Relaxed point defects in Cd4Te6Cl6O13 (P-1)

Each is one defect in a periodic cell, named by the atoms that it adds and removes. Nearby atoms may have rearranged, and its site needn't be the most stable one. Unless it was free, the lattice is the bulk crystal's, which may come from another functional.

One interstitial As atom (AsCd16Cl24O52Te24, charge +2, atomic moments summing to 0.7 μB), loosely relaxed in r2SCAN+rVV10:
117
Lattice="-7.8718 -9.8497 -0.0173 -7.9127 9.8877 0.0125 -3.7975 -3.5184 -12.9636" pbc="T T T"
As -17.198 -0.945 -12.949
O -7.041 0.419 -12.663
O -10.641 -8.593 -12.577
Cd -11.366 -12.161 -12.499
Cd -14.346 -1.977 -12.483
Cd -10.698 -1.919 -12.485
Cd -6.923 -1.946 -12.548
O -14.898 0.449 -12.535
O -10.676 0.999 -12.473
O -18.454 -4.307 -12.167
O -10.584 -4.204 -12.174
O -6.706 -4.291 -12.064
O -14.685 -4.247 -12.044
Te -12.641 -8.078 -11.698
Te -12.78 1.698 -11.607
Te -8.264 1.734 -11.552
O -11.998 3.448 -11.576
Te -8.288 -7.973 -11.482
O -11.999 -6.298 -11.54
O -14.464 -7.157 -11.442
O -9.036 -6.145 -11.29
O -16.305 -1.552 -11.277
O -8.791 -1.404 -11.299
O -5.03 -1.31 -11.267
O -9.055 3.621 -11.256
O -12.638 -1.372 -11.214
O -14.458 2.711 -11.151
Te -10.514 -5.052 -10.517
Te -10.551 4.61 -10.534
O -10.714 -12.138 -10.172
Te -14.622 -4.608 -10.209
Te -6.697 -4.541 -10.203
O -12.7 -3.995 -10.09
O -4.763 -3.891 -10.076
O -8.747 -3.959 -10.009
O -16.741 -4.003 -9.929
O -10.717 -2.596 -9.944
O -6.81 -2.613 -9.841
O -14.691 -2.722 -9.704
Te -4.718 -1.984 -9.554
Te -16.754 -2.095 -9.519
Te -12.566 -2.102 -9.497
Te -8.852 -2.016 -9.54
Cl -10.728 -9.224 -9.404
Cl -6.827 0.33 -9.194
Cl -10.75 0.433 -9.237
Cl -14.668 0.243 -9.138
Cl -12.817 -6.651 -7.994
Cl -8.743 -6.699 -8.028
Cl -12.771 3.135 -7.98
Cl -8.801 3.163 -7.94
Cd -10.814 -8.335 -7.048
Cd -14.772 1.53 -6.957
Cl -10.804 6.296 -7.025
Cl -10.811 -3.556 -6.932
Cl -6.836 -3.592 -6.937
Cd -10.775 1.514 -6.944
Cd -6.87 1.532 -6.932
Cl -14.762 -3.514 -6.794
Cl -8.863 -9.762 -6.081
Cd -8.824 -5.005 -6.068
Cl -4.89 0.093 -6.06
Cd -12.786 -4.972 -5.972
Cd -4.859 -5.015 -6.026
Cl -8.831 0.09 -5.977
Cd -8.856 4.888 -5.967
Cl -12.775 0.198 -5.814
Cl -10.824 -6.64 -5.07
Cl -6.849 -6.647 -4.984
Cl -10.816 3.245 -4.987
Cl -6.848 3.233 -4.915
Cl -8.955 -3.973 -3.752
Cl -4.879 -3.825 -3.783
Cl -12.782 -3.74 -3.712
Cl -8.911 5.913 -3.637
Te -2.781 -1.5 -3.481
Te -6.921 -1.487 -3.392
Te -10.644 -1.458 -3.332
Te -14.826 -1.343 -3.311
O -4.845 -0.902 -3.11
O -2.903 0.452 -3.109
O -10.724 0.512 -2.964
O -8.829 8.932 -3
O -8.787 -1.057 -2.909
O -6.839 0.425 -2.916
Te -12.721 1.144 -2.867
O -12.712 -0.802 -2.837
O -14.683 0.578 -2.779
Te -4.917 1.051 -2.797
Te -9.11 -8.179 -2.57
Te -8.914 1.71 -2.448
O -10.652 -7.197 -1.889
O -6.788 -2.174 -1.655
O -2.904 -2.087 -1.719
O -10.32 2.797 -1.667
O -5.11 3.647 -1.678
O -7.961 -6.745 -1.55
O -5.262 -6.207 -1.574
Te -11.246 -5.288 -1.552
O -14.775 -2.064 -1.593
O -10.755 -2.04 -1.567
Te -7.114 -5.038 -1.517
O -7.532 2.877 -1.451
Te -6.762 4.648 -1.389
Te -11.065 4.719 -1.363
O -1.282 0.722 -0.921
O -4.891 0.766 -0.937
O -12.562 1.137 -0.9
O -8.828 0.759 -0.827
O -8.997 -4.33 -0.648
O -12.559 -3.988 -0.457
Cd -8.761 -1.54 -0.484
Cd -4.842 -1.545 -0.485
O -9.267 5.507 -0.538
Cd -8.94 8.198 -0.519
O -4.409 -3.872 -0.353
Cd -12.719 -1.597 -0.439

One interstitial As atom (AsCd16Cl24O52Te24, charge +4, atomic moments summing to 0.8 μB), relaxed in r2SCAN+rVV10:
117
Lattice="-7.8718 -9.8497 -0.0173 -7.9127 9.8877 0.0125 -3.7975 -3.5184 -12.9636" pbc="T T T"
O -15.37 0.073 -12.722
O -10.251 -9.05 -12.62
Cd -14.327 -2.097 -12.588
Cd -10.703 -1.899 -12.55
O -7.055 0.488 -12.576
Cd -6.938 -1.914 -12.5
Cd -11.244 -11.972 -12.376
O -10.676 1.023 -12.435
O -18.538 -4.217 -12.174
O -10.695 -4.158 -12.162
O -14.797 -4.263 -12.113
O -6.789 -4.253 -12.046
O -11.991 3.475 -11.642
Te -12.855 -8.004 -11.481
O -12.05 -6.31 -11.5
Te -12.702 1.727 -11.458
Te -8.426 1.779 -11.532
Te -8.344 -7.793 -11.357
O -14.565 -7.087 -11.427
O -16.883 -1.516 -11.434
O -9.08 -6.046 -11.279
O -8.874 -1.35 -11.293
O -12.679 -1.269 -11.313
O -9.123 3.681 -11.254
O -5.052 -1.311 -11.208
O -14.44 2.7 -11.095
Te -10.608 4.723 -10.527
Te -10.655 -4.837 -10.435
Te -14.757 -4.505 -10.252
Te -6.821 -4.532 -10.188
O -12.809 -3.903 -10.167
O -10.875 -12.323 -9.991
O -16.802 -3.906 -9.979
O -8.861 -3.884 -10.005
O -4.92 -3.92 -10.003
O -14.8 -2.551 -10.03
O -10.831 -2.591 -9.929
O -6.918 -2.582 -9.845
Te -16.944 -1.972 -9.573
Te -12.721 -1.994 -9.588
Te -4.89 -2.011 -9.474
Te -8.956 -1.94 -9.528
Cl -10.695 -9.385 -9.383
Cl -14.716 0.243 -9.192
Cl -10.762 0.385 -9.217
Cl -6.882 0.361 -9.219
Cl -8.748 -6.757 -8.06
Cl -12.745 -6.726 -8.062
Cl -12.716 3.105 -8.012
Cl -8.779 3.161 -7.973
Cd -10.764 -8.389 -7.028
Cl -14.648 -3.591 -7.041
Cd -14.719 1.508 -6.966
Cl -10.719 6.326 -6.956
Cl -10.691 -3.606 -6.91
Cl -6.801 -3.636 -6.935
Cd -10.714 1.533 -6.918
Cd -6.833 1.532 -6.914
Cl -8.798 -9.8 -6.085
Cd -8.748 -5.082 -6.034
Cd -12.692 -5.003 -6.025
Cd -4.788 -5.014 -6.043
Cl -8.787 0.1 -5.963
Cl -4.862 0.085 -6.034
Cd -8.763 4.92 -6
Cl -12.713 0.164 -5.846
Cl -10.774 -6.682 -5.056
Cl -6.771 -6.669 -5.012
Cl -10.752 3.278 -4.995
Cl -6.797 3.279 -4.954
Cl -4.815 -3.814 -3.77
Cl -12.739 -3.81 -3.711
Cl -8.865 -4.176 -3.607
Cl -8.819 5.963 -3.646
Te -6.855 -1.533 -3.37
Te -2.728 -1.507 -3.432
Te -10.592 -1.508 -3.319
Te -14.794 -1.357 -3.331
O -4.789 -0.915 -3.05
O -2.867 0.449 -2.986
O -10.649 0.472 -2.992
Te -12.669 1.117 -2.98
O -8.781 8.989 -2.974
O -8.728 -1.173 -2.892
O -12.654 -0.828 -2.865
O -6.812 0.394 -2.933
O -14.618 0.571 -2.874
Te -4.909 1.036 -2.774
Te -9.071 -8.226 -2.528
Te -8.887 1.737 -2.513
O -10.567 -7.17 -1.776
O -5.111 -6.156 -1.797
O -10.292 2.83 -1.764
O -2.811 -2.121 -1.674
O -6.718 -2.197 -1.617
O -10.718 -2.09 -1.553
O -14.734 -2.045 -1.598
O -5.092 3.637 -1.616
O -7.774 -6.845 -1.507
Te -11.244 -5.306 -1.494
Te -7.161 -5.059 -1.453
O -7.495 2.896 -1.482
Te -11.074 4.724 -1.437
Te -6.743 4.664 -1.371
O -12.561 1.201 -0.985
O -8.797 0.769 -0.9
O -4.907 0.785 -0.908
O -1.151 0.762 -0.838
O -8.849 -4.483 -0.465
Cd -12.739 -1.593 -0.484
Cd -8.711 -1.547 -0.498
Cd -4.795 -1.532 -0.48
Cd -8.875 8.338 -0.481
O -12.642 -3.979 -0.441
O -4.327 -3.898 -0.275
O -9.39 5.169 -0.35
As -13.164 2.858 -0.195
